Relaxed structures from a DFT study of Ta(NMe2)5 adsorbed on θ-TaN(0001), with a full layer of NH in the places of the next N

They can include metastable forms and reference structures, such as a clean host or a free molecule. Learned potentials proposed many of the starting structures, and made any amorphous part.

A slab (C10H42N53Ta49), relaxed in r2SCAN+rVV10 with the first 36 atoms held:
154
Lattice="10.1499 0 0 -5.0749 8.79 0 0 0 35" pbc="T T F"
Ta 0 0 5
Ta 5.075 0 5
Ta 2.537 1.465 5
Ta 7.612 1.465 5
Ta 0 2.93 5
Ta 5.075 2.93 5
Ta -2.537 4.395 5
Ta 2.537 4.395 5
Ta 0 5.86 5
Ta 5.075 5.86 5
Ta -2.537 7.325 5
Ta 2.537 7.325 5
N 3.383 0 6.44
N 8.458 0 6.44
N 0.846 1.465 6.44
N 5.921 1.465 6.44
N -1.692 2.93 6.44
N 3.383 2.93 6.44
N 0.846 4.395 6.44
N 5.921 4.395 6.44
N -1.692 5.86 6.44
N 3.383 5.86 6.44
N -4.229 7.325 6.44
N 0.846 7.325 6.44
Ta 0 0 7.88
Ta 5.075 0 7.88
Ta 2.537 1.465 7.88
Ta 7.612 1.465 7.88
Ta 0 2.93 7.88
Ta 5.075 2.93 7.88
Ta -2.537 4.395 7.88
Ta 2.537 4.395 7.88
Ta 0 5.86 7.88
Ta 5.075 5.86 7.88
Ta -2.537 7.325 7.88
Ta 2.537 7.325 7.88
N 8.457 -0.001 9.313
N 0.845 1.464 9.312
N 5.92 1.465 9.313
N 3.383 2.929 9.313
N 8.457 2.929 9.313
N 0.846 4.394 9.313
N 5.92 4.394 9.313
N -1.692 5.86 9.313
N 3.383 5.859 9.313
N -4.229 7.324 9.313
N 0.846 7.324 9.313
N -1.692 8.789 9.313
Ta 2.536 1.463 10.769
Ta 7.611 1.463 10.771
Ta -0.001 2.928 10.77
Ta 5.074 2.929 10.77
Ta 2.537 4.394 10.77
Ta 7.611 4.394 10.77
Ta 0 5.858 10.769
Ta 5.074 5.858 10.77
Ta -2.538 7.323 10.771
Ta 2.537 7.323 10.77
Ta -0.001 8.788 10.769
Ta 5.074 8.788 10.77
N 0.845 1.464 12.173
N 5.92 1.465 12.175
N 3.382 2.929 12.175
N 8.456 2.929 12.175
N 0.846 4.392 12.174
N 5.92 4.393 12.175
N -1.691 5.859 12.176
N 3.383 5.859 12.176
N -4.229 7.325 12.176
N 0.846 7.324 12.174
N -1.693 8.788 12.174
N 3.382 8.788 12.176
Ta 2.535 1.461 13.632
Ta 7.61 1.463 13.641
Ta -0.004 2.926 13.636
Ta 5.072 2.928 13.64
Ta 2.537 4.394 13.639
Ta 7.611 4.393 13.638
Ta 0.003 5.857 13.634
Ta 5.076 5.858 13.636
Ta -2.538 7.322 13.644
Ta 2.536 7.322 13.641
Ta -0.001 8.789 13.634
Ta 5.073 8.788 13.638
N 3.385 0.003 14.872
N 8.457 -0.001 14.874
N 0.85 1.468 14.866
N 5.919 1.465 14.875
N -1.691 2.931 14.875
N 3.379 2.926 14.867
N 0.844 4.391 14.871
N 5.922 4.396 14.871
N -1.684 5.857 14.868
N 3.389 5.859 14.871
N 0.841 7.329 14.866
N 5.917 7.328 14.872
H 3.404 0.034 15.884
H 8.464 0.003 15.885
H 0.871 1.483 15.877
H 5.923 1.463 15.888
H -1.688 2.943 15.887
H 3.364 2.919 15.878
H 0.829 4.375 15.883
H 5.922 4.401 15.883
H -1.643 5.845 15.877
H 3.416 5.859 15.882
H 5.897 7.341 15.883
H 0.811 7.352 15.875
H 1.671 5.82 17.321
H -2.51 7.3 17.33
H 9.556 0.969 17.399
H 4.839 3.348 17.372
H 6.799 5.746 17.398
H 2.514 7.372 17.405
H 0.877 0.082 17.833
H 3.368 4.234 17.807
C -2.783 6.462 17.994
C 1.947 6.649 17.995
C 0.005 0.59 18.242
C 4.238 3.721 18.216
H -1.836 5.985 18.301
H 1.001 7.123 18.311
H 6.831 3.612 18.548
H 7.562 0.7 18.575
H 0.346 1.474 18.805
H 3.894 2.834 18.772
N 5.02 4.605 19.059
N 2.71 6.19 19.127
N -3.545 6.905 19.134
N 4.297 8.49 19.078
H 1.615 4.375 19.275
H -2.449 8.717 19.31
C 6.247 3.919 19.43
C 8.145 0.384 19.455
Ta 4.657 6.545 19.603
C 1.943 5.227 19.892
C -2.776 7.855 19.914
H 8.377 1.299 20.022
H 6.015 2.998 19.987
H 6.879 4.55 20.056
H 2.438 8.536 20.073
H 1.034 5.695 20.303
H -1.866 7.381 20.315
H 2.525 4.829 20.725
H -3.356 8.239 20.754
N 4.655 6.533 21.582
H 4.899 4.453 21.765
H 4.409 8.61 21.792
C 4.803 5.339 22.392
C 4.505 7.717 22.407
H 3.932 5.202 23.05
H 5.692 5.406 23.035
H 3.614 7.641 23.047
H 5.373 7.846 23.069

A slab (C10H42N53Ta49), relaxed in r2SCAN+rVV10 with the first 36 atoms held:
154
Lattice="10.1499 0 0 -5.0749 8.79 0 0 0 35" pbc="T T F"
Ta 0 0 5
Ta 5.075 0 5
Ta 2.537 1.465 5
Ta 7.612 1.465 5
Ta 0 2.93 5
Ta 5.075 2.93 5
Ta -2.537 4.395 5
Ta 2.537 4.395 5
Ta 0 5.86 5
Ta 5.075 5.86 5
Ta -2.537 7.325 5
Ta 2.537 7.325 5
N 3.383 0 6.44
N 8.458 0 6.44
N 0.846 1.465 6.44
N 5.921 1.465 6.44
N -1.692 2.93 6.44
N 3.383 2.93 6.44
N 0.846 4.395 6.44
N 5.921 4.395 6.44
N -1.692 5.86 6.44
N 3.383 5.86 6.44
N -4.229 7.325 6.44
N 0.846 7.325 6.44
Ta 0 0 7.88
Ta 5.075 0 7.88
Ta 2.537 1.465 7.88
Ta 7.612 1.465 7.88
Ta 0 2.93 7.88
Ta 5.075 2.93 7.88
Ta -2.537 4.395 7.88
Ta 2.537 4.395 7.88
Ta 0 5.86 7.88
Ta 5.075 5.86 7.88
Ta -2.537 7.325 7.88
Ta 2.537 7.325 7.88
N 3.383 0 9.312
N 8.458 -0.001 9.313
N 0.845 1.464 9.313
N 5.92 1.465 9.313
N -1.692 2.929 9.313
N 3.383 2.93 9.313
N 0.845 4.394 9.313
N 5.92 4.394 9.313
N -1.692 5.859 9.313
N 3.383 5.859 9.313
N -4.23 7.325 9.312
N 0.845 7.324 9.313
Ta 2.536 1.464 10.77
Ta 7.612 1.464 10.77
Ta -0.001 2.928 10.77
Ta 5.074 2.929 10.771
Ta 2.536 4.393 10.771
Ta 7.612 4.394 10.77
Ta -0.001 5.858 10.77
Ta 5.074 5.859 10.77
Ta -2.539 7.324 10.769
Ta 2.536 7.323 10.769
Ta -0.001 8.789 10.769
Ta 5.073 8.789 10.771
N 3.382 0 12.174
N 0.846 1.463 12.176
N 5.92 1.465 12.175
N 3.382 2.93 12.176
N 8.457 2.929 12.176
N 0.845 4.393 12.176
N 5.921 4.394 12.176
N -1.692 5.86 12.174
N 3.383 5.858 12.174
N 0.843 7.324 12.174
N 5.919 7.325 12.174
N 3.382 8.788 12.176
Ta 5.073 0.001 13.636
Ta 2.537 1.464 13.638
Ta 7.612 1.463 13.638
Ta -0.002 2.926 13.636
Ta 5.074 2.929 13.641
Ta 2.535 4.394 13.641
Ta 7.611 4.394 13.64
Ta -0.001 5.857 13.639
Ta 5.075 5.857 13.635
Ta -2.541 7.325 13.631
Ta 2.533 7.32 13.634
Ta 5.072 8.789 13.644
N 0.85 1.468 14.872
N 5.921 1.465 14.875
N -1.691 2.93 14.872
N 3.384 2.933 14.874
N 0.842 4.391 14.871
N 5.921 4.398 14.875
N -1.692 5.868 14.867
N 3.388 5.864 14.867
N -4.228 7.323 14.872
N 0.843 7.33 14.871
N -1.691 8.786 14.866
N 3.376 8.786 14.868
H 0.872 1.488 15.884
H 5.929 1.468 15.888
H -1.686 2.94 15.883
H 3.385 2.939 15.886
H 0.827 4.38 15.882
H 5.917 4.407 15.888
H -1.69 5.9 15.877
H 3.422 5.889 15.876
H -4.209 7.305 15.884
H 0.836 7.363 15.882
H -1.69 8.771 15.877
H 3.346 8.767 15.877
H -2.066 4.423 17.348
H 1.639 5.917 17.334
H 3.628 1.478 17.396
H 9.193 1.481 17.386
H 2.558 4.409 17.407
H 5.041 8.764 17.352
H -0.564 5.241 17.808
H 2.131 0.65 17.856
C 9.516 0.637 17.997
C 2.219 5.259 18.002
C 3.009 1.16 18.25
C -1.448 4.742 18.201
H 8.622 0.06 18.293
H 3.105 5.838 18.317
H 7.304 2.549 18.478
H 4.406 3.35 18.541
H 3.611 0.433 18.819
H -2.045 5.477 18.765
N -1.085 3.608 19.031
N 0.108 1.086 19.148
N 2.635 2.295 19.072
N 1.444 4.822 19.135
H 0.423 6.678 19.299
C 7.849 2.887 19.374
C 3.846 3.018 19.43
H -3.942 8.027 19.36
Ta 0.771 2.957 19.599
H 7.161 3.544 19.928
C 0.999 5.964 19.909
C -4.541 8.743 19.945
H 8.067 2.016 19.992
H 4.524 2.364 20.001
H 3.618 3.893 20.038
H 1.861 6.515 20.317
H 4.738 8.191 20.331
H 0.368 5.655 20.744
H 1.138 0.273 20.796
N 0.75 2.972 21.576
H -1.21 3.712 21.744
H 2.705 2.235 21.798
C 1.868 2.57 22.409
C -0.384 3.393 22.378
H -0.736 2.575 23.022
H 2.21 3.403 23.039
H -0.11 4.233 23.033
H 1.581 1.747 23.078

A slab (C10H42N53Ta49), relaxed in r2SCAN+rVV10 with the first 36 atoms held:
154
Lattice="10.1499 0 0 -5.0749 8.79 0 0 0 35" pbc="T T F"
Ta 0 0 5
Ta 5.075 0 5
Ta 2.537 1.465 5
Ta 7.612 1.465 5
Ta 0 2.93 5
Ta 5.075 2.93 5
Ta -2.537 4.395 5
Ta 2.537 4.395 5
Ta 0 5.86 5
Ta 5.075 5.86 5
Ta -2.537 7.325 5
Ta 2.537 7.325 5
N 3.383 0 6.44
N 8.458 0 6.44
N 0.846 1.465 6.44
N 5.921 1.465 6.44
N -1.692 2.93 6.44
N 3.383 2.93 6.44
N 0.846 4.395 6.44
N 5.921 4.395 6.44
N -1.692 5.86 6.44
N 3.383 5.86 6.44
N -4.229 7.325 6.44
N 0.846 7.325 6.44
Ta 0 0 7.88
Ta 5.075 0 7.88
Ta 2.537 1.465 7.88
Ta 7.612 1.465 7.88
Ta 0 2.93 7.88
Ta 5.075 2.93 7.88
Ta -2.537 4.395 7.88
Ta 2.537 4.395 7.88
Ta 0 5.86 7.88
Ta 5.075 5.86 7.88
Ta -2.537 7.325 7.88
Ta 2.537 7.325 7.88
N 3.383 0 9.313
N 8.458 0 9.313
N 0.845 1.464 9.313
N 5.921 1.465 9.313
N 3.382 2.93 9.313
N 8.458 2.929 9.313
N 0.846 4.394 9.313
N 5.92 4.395 9.312
N -1.692 5.859 9.313
N 3.382 5.859 9.313
N -4.229 7.325 9.313
N 0.845 7.324 9.312
Ta 2.536 1.464 10.77
Ta 7.611 1.464 10.771
Ta -0.001 2.928 10.77
Ta 5.073 2.929 10.769
Ta 2.536 4.394 10.771
Ta 7.611 4.393 10.77
Ta -0.001 5.858 10.769
Ta 5.073 5.859 10.769
Ta -2.538 7.324 10.77
Ta 2.536 7.324 10.77
Ta -0.001 8.789 10.769
Ta 5.074 8.789 10.77
N 3.383 -0.001 12.175
N 8.458 0 12.176
N 0.845 1.464 12.175
N 5.92 1.465 12.175
N 3.381 2.93 12.176
N 8.457 2.929 12.176
N 0.845 4.393 12.175
N 5.92 4.395 12.174
N -1.694 5.859 12.175
N 3.381 5.86 12.175
N -4.229 7.324 12.175
N 0.844 7.324 12.173
Ta 2.535 1.463 13.639
Ta 7.61 1.463 13.644
Ta -0.001 2.927 13.637
Ta 5.072 2.93 13.633
Ta 2.535 4.394 13.646
Ta 7.611 4.392 13.64
Ta -0.003 5.856 13.632
Ta 5.073 5.859 13.634
Ta -2.539 7.323 13.64
Ta 2.535 7.327 13.635
Ta -5.075 8.788 13.637
Ta 0.001 8.789 13.636
N 3.389 0.001 14.865
N 8.462 0 14.874
N 0.843 1.466 14.873
N 5.917 1.471 14.873
N -1.69 2.932 14.877
N 3.387 2.927 14.875
N 0.84 4.397 14.873
N 5.916 4.397 14.862
N -1.691 5.86 14.874
N 3.385 5.87 14.867
N -4.23 7.326 14.873
N 0.843 7.318 14.863
H 3.409 0.012 15.874
H 8.492 0.001 15.886
H 0.823 1.473 15.885
H 5.891 1.5 15.884
H -1.671 2.941 15.89
H 3.411 2.911 15.888
H 0.806 4.405 15.885
H 5.907 4.402 15.871
H -1.684 5.861 15.887
H 3.405 5.914 15.876
H -4.232 7.333 15.886
H 0.835 7.287 15.872
H 2.577 4.469 17.105
H 1.503 8.735 17.163
H 2.362 1.143 17.463
H 6.784 3.277 17.563
H -2.405 8.195 17.662
H -0.149 8.472 17.735
H 4.191 4.745 17.77
H 6.44 5.011 17.75
C 3.152 4.563 18.037
H 1.045 3.021 18.124
C 0.875 8.642 18.061
C 2.368 0.328 18.188
H 8.054 1.391 18.248
C 6.731 4.091 18.287
H 1.333 0.156 18.528
H 2.764 5.449 18.565
H 1.224 7.748 18.602
H -2.403 4.277 18.674
N 6.057 1.041 18.891
N 3.014 3.368 18.853
C 1.593 3.145 19.073
C 7.467 1.258 19.172
N 3.256 0.617 19.29
N 5.798 3.786 19.347
Ta 4.523 2.2 19.579
H 1.15 4.015 19.581
H 5.284 5.826 19.633
H -1.322 7.364 19.581
H 7.888 0.383 19.69
H 1.417 2.262 19.683
H 7.619 2.136 19.797
C -1.706 8.233 20.139
C 5.642 4.953 20.201
H -2.691 7.945 20.537
H 6.605 5.237 20.651
H 4.93 4.759 21.004
H -1.034 8.418 20.978
N 4.488 2.191 21.553
H 2.397 2.296 21.688
H 6.573 2.086 21.768
C 3.273 2.26 22.336
C 5.673 2.126 22.382
H 5.658 1.235 23.025
H 3.176 1.384 22.992
H 5.746 3.006 23.037
H 3.263 3.155 22.974

A slab (C10H42N53Ta49), relaxed in rev-vdW-DF2 with the first 36 atoms held:
154
Lattice="10.1844 0 0 -5.0922 8.8199 0 0 0 35.119" pbc="T T F"
Ta 0 0 5.017
Ta 5.092 0 5.017
Ta 2.546 1.47 5.017
Ta 7.638 1.47 5.017
Ta 0 2.94 5.017
Ta 5.092 2.94 5.017
Ta -2.546 4.41 5.017
Ta 2.546 4.41 5.017
Ta 0 5.88 5.017
Ta 5.092 5.88 5.017
Ta -2.546 7.35 5.017
Ta 2.546 7.35 5.017
N 3.394 0 6.462
N 8.487 0 6.462
N 0.849 1.47 6.462
N 5.941 1.47 6.462
N -1.698 2.94 6.462
N 3.395 2.94 6.462
N 0.849 4.41 6.462
N 5.941 4.41 6.462
N -1.698 5.88 6.462
N 3.394 5.88 6.462
N -4.243 7.35 6.462
N 0.849 7.35 6.462
Ta 0 0 7.907
Ta 5.092 0 7.907
Ta 2.546 1.47 7.907
Ta 7.638 1.47 7.907
Ta 0 2.94 7.907
Ta 5.092 2.94 7.907
Ta -2.546 4.41 7.907
Ta 2.546 4.41 7.907
Ta 0 5.88 7.907
Ta 5.092 5.88 7.907
Ta -2.546 7.35 7.907
Ta 2.546 7.35 7.907
N 3.395 -0.001 9.345
N 8.487 0 9.345
N 0.848 1.47 9.344
N 5.941 1.47 9.345
N -1.698 2.94 9.345
N 3.395 2.94 9.344
N 0.849 4.41 9.345
N 5.941 4.41 9.345
N -1.697 5.88 9.345
N 3.395 5.88 9.345
N -4.243 7.35 9.345
N 0.849 7.35 9.345
Ta 2.545 1.469 10.805
Ta 7.637 1.469 10.807
Ta -0.001 2.939 10.806
Ta 5.092 2.939 10.807
Ta 2.546 4.409 10.806
Ta 7.638 4.409 10.807
Ta 0 5.879 10.806
Ta 5.092 5.879 10.806
Ta -2.546 7.349 10.807
Ta 2.546 7.349 10.807
Ta 0 8.819 10.806
Ta 5.091 8.819 10.806
N 8.486 0 12.217
N 0.848 1.47 12.214
N 5.941 1.471 12.216
N -1.698 2.94 12.216
N 3.394 2.94 12.215
N 0.849 4.409 12.215
N 5.941 4.409 12.216
N -1.696 5.88 12.216
N 3.395 5.88 12.216
N -4.243 7.351 12.216
N 0.849 7.35 12.216
N -1.698 8.819 12.215
Ta 5.092 0 13.68
Ta 10.183 -0.001 13.682
Ta 2.545 1.467 13.678
Ta 7.636 1.469 13.685
Ta -0.003 2.938 13.681
Ta 5.09 2.939 13.684
Ta -2.546 4.409 13.682
Ta 2.546 4.409 13.683
Ta 0.003 5.878 13.679
Ta 5.094 5.879 13.68
Ta -2.546 7.348 13.687
Ta 2.546 7.348 13.685
N 3.397 0.003 14.923
N 8.486 0.001 14.925
N 0.852 1.474 14.918
N 5.94 1.47 14.926
N -1.696 2.942 14.926
N 3.391 2.938 14.919
N 0.848 4.408 14.922
N 5.942 4.412 14.922
N -1.69 5.878 14.919
N 3.401 5.879 14.921
N -4.246 7.353 14.922
N 0.846 7.353 14.919
H 3.412 0.026 15.945
H 8.491 0.008 15.946
H 0.867 1.485 15.939
H 5.943 1.47 15.949
H 3.377 2.934 15.939
H -1.693 2.951 15.948
H 0.836 4.398 15.944
H 5.943 4.414 15.943
H -1.655 5.868 15.938
H 3.422 5.876 15.941
H 0.824 7.372 15.939
H 5.924 7.368 15.942
H 4.836 3.34 17.489
H 1.721 5.717 17.508
H -3.367 5.85 17.503
H 2.577 7.282 17.542
H -2.517 7.418 17.505
H 9.647 0.929 17.55
H 3.365 4.195 18.029
H 0.946 0.086 18.074
C -2.78 6.536 18.13
C 1.994 6.579 18.155
C 0.032 0.572 18.434
C 4.276 3.697 18.378
H -1.818 6.039 18.388
H 1.038 7.072 18.439
H 6.889 3.604 18.569
H 7.608 0.661 18.673
H 0.317 1.479 19.01
H 3.987 2.79 18.952
N 5.094 4.593 19.184
N 4.322 8.483 19.24
N 2.742 6.165 19.321
N -3.516 6.912 19.317
C 6.348 3.912 19.488
C 8.164 0.337 19.578
H 1.639 4.349 19.553
H -2.42 8.726 19.591
Ta 4.708 6.53 19.769
H 6.15 2.982 20.06
H 7.014 4.551 20.084
C 1.956 5.245 20.128
C -2.724 7.81 20.142
H 8.372 1.256 20.163
H 2.418 8.507 20.173
H 1.029 5.738 20.489
H -1.79 7.313 20.475
H 2.522 4.899 21.004
H -3.281 8.125 21.035
N 4.717 6.498 21.755
H 5.186 4.444 21.911
H 4.251 8.546 21.985
C 5.003 5.315 22.552
C 4.439 7.654 22.594
H 4.153 5.076 23.223
H 5.893 5.472 23.192
H 3.553 7.475 23.235
H 5.294 7.868 23.266

A slab (C10H42N53Ta49), relaxed in vdW-DF2 with the first 36 atoms held:
154
Lattice="10.427 0 0 -5.2135 9.03 0 0 0 35.9555" pbc="T T F"
Ta 0 0 5.136
Ta 5.214 0 5.136
Ta 2.606 1.505 5.136
Ta 7.82 1.505 5.136
Ta 0 3.01 5.136
Ta 5.214 3.01 5.136
Ta -2.606 4.515 5.136
Ta 2.606 4.515 5.136
Ta 0 6.02 5.136
Ta 5.213 6.02 5.136
Ta -2.606 7.525 5.136
Ta 2.606 7.525 5.136
N 3.475 0 6.616
N 8.689 0 6.616
N 0.869 1.505 6.616
N 6.083 1.505 6.616
N -1.738 3.01 6.616
N 3.475 3.01 6.616
N 0.869 4.515 6.616
N 6.083 4.515 6.616
N -1.738 6.02 6.616
N 3.475 6.02 6.616
N -4.345 7.525 6.616
N 0.869 7.525 6.616
Ta 0 0 8.095
Ta 5.214 0 8.095
Ta 2.606 1.505 8.095
Ta 7.82 1.505 8.095
Ta 0 3.01 8.095
Ta 5.214 3.01 8.095
Ta -2.606 4.515 8.095
Ta 2.606 4.515 8.095
Ta 0 6.02 8.095
Ta 5.213 6.02 8.095
Ta -2.606 7.525 8.095
Ta 2.606 7.525 8.095
N 3.475 -0.001 9.566
N 8.689 -0.001 9.566
N 0.868 1.504 9.566
N 6.082 1.505 9.566
N -1.738 3.009 9.566
N 3.476 3.01 9.566
N 0.869 4.514 9.566
N 6.082 4.514 9.566
N -1.738 6.019 9.566
N 3.475 6.019 9.566
N -4.345 7.525 9.566
N 0.869 7.525 9.566
Ta 2.606 1.503 11.064
Ta 7.82 1.504 11.066
Ta -0.001 3.009 11.064
Ta 5.213 3.009 11.065
Ta 2.606 4.514 11.064
Ta 7.82 4.514 11.065
Ta 0 6.019 11.064
Ta 5.213 6.019 11.065
Ta -2.607 7.524 11.065
Ta 2.606 7.524 11.065
Ta 0 9.029 11.065
Ta 5.213 9.029 11.065
N 0.868 1.504 12.505
N 6.082 1.505 12.507
N 3.475 3.009 12.506
N 8.688 3.009 12.507
N 0.869 4.513 12.506
N 6.082 4.514 12.507
N -1.737 6.019 12.507
N 3.476 6.019 12.507
N -4.345 7.525 12.507
N 0.869 7.525 12.506
N -1.738 9.028 12.506
N 3.475 9.029 12.508
Ta 5.213 -0.001 14.009
Ta 10.425 -0.001 14.01
Ta 2.606 1.501 14.005
Ta 7.819 1.504 14.014
Ta -0.003 3.007 14.009
Ta 5.212 3.009 14.013
Ta -2.607 4.514 14.01
Ta 2.606 4.514 14.01
Ta 0.002 6.018 14.008
Ta 5.214 6.019 14.008
Ta -2.607 7.522 14.014
Ta 2.606 7.522 14.011
N 3.477 0.002 15.261
N 0.873 1.508 15.255
N 6.082 1.505 15.265
N -1.737 3.011 15.264
N 3.471 3.007 15.256
N 0.868 4.512 15.26
N 6.084 4.518 15.261
N -1.731 6.018 15.258
N 3.481 6.019 15.258
N 0.866 7.527 15.258
N 6.08 7.527 15.26
N 3.474 9.028 15.262
H 3.487 0.016 16.278
H 0.889 1.52 16.271
H 6.084 1.502 16.283
H -1.735 3.02 16.282
H 3.458 3 16.272
H 0.86 4.508 16.277
H 6.088 4.528 16.277
H -1.705 6.009 16.273
H 3.497 6.016 16.274
H 0.849 7.541 16.274
H 6.068 7.537 16.276
H 3.471 9.023 16.279
H 9.849 0.924 17.837
H 4.995 3.437 17.824
H -3.315 6.157 17.92
H 2.495 7.239 17.935
H 1.731 5.642 18.012
H -2.536 7.746 18.006
H 0.879 0.092 18.4
H 3.539 4.265 18.394
C 1.978 6.543 18.597
C -2.786 6.842 18.584
C -0.048 0.556 18.727
C 4.466 3.799 18.718
H 7.728 0.547 18.808
H 7.117 3.809 18.798
H -1.827 6.377 18.873
H 1.018 6.996 18.896
H 0.198 1.439 19.339
H 4.221 2.912 19.325
N 5.306 4.746 19.48
N 4.325 8.635 19.485
C 8.241 0.27 19.743
C 6.604 4.081 19.735
N 2.806 6.22 19.765
N -3.603 7.161 19.761
H 2.581 0.015 20.103
H 1.845 4.33 20.1
Ta 4.816 6.69 20.098
H 8.403 1.203 20.304
H 6.442 3.145 20.291
H 7.267 4.718 20.317
H 2.364 8.66 20.322
C 2.088 5.265 20.631
C -2.874 8.107 20.628
H 1.135 5.698 20.972
H -1.919 7.668 20.957
H 2.684 5.011 21.508
H -3.462 8.356 21.512
N 4.821 6.69 22.112
H 6.057 4.978 22.318
H 3.586 8.402 22.323
C 5.541 5.707 22.94
C 4.109 7.676 22.942
H 4.846 5.166 23.597
H 6.285 6.206 23.578
H 3.372 7.179 23.589
H 4.81 8.219 23.591
